Relaxed crystal structures

TaGa3 (I4/mmm), relaxed in LDA:
{"group": "I4/mmm", "cell": {"a": 3.738, "c": 8.565}, "sites": [["Ta", "2a", 0, 0, 0], ["Ga", "2b", 0, 0, 0.5], ["Ga", "4d", 0, 0.5, 0.25]]}
